Relaxed crystal structures

ScCoAl (Pnma), relaxed in r2SCAN:
{"group": "Pnma", "cell": {"a": 6.264, "b": 3.91, "c": 7.569}, "sites": [["Sc", "4c", 0.0308, 0.25, 0.1743], ["Al", "4c", 0.1411, 0.25, 0.5534], ["Co", "4c", 0.262, 0.25, 0.8646]]}

CoSi2 (Pnma), relaxed in r2SCAN:
{"group": "Pnma", "cell": {"a": 5.986, "b": 3.313, "c": 7.193}, "sites": [["Si", "4c", 0.0578, 0.25, 0.1454], ["Si", "4c", 0.1351, 0.25, 0.557], ["Co", "4c", 0.2578, 0.25, 0.8543]]}
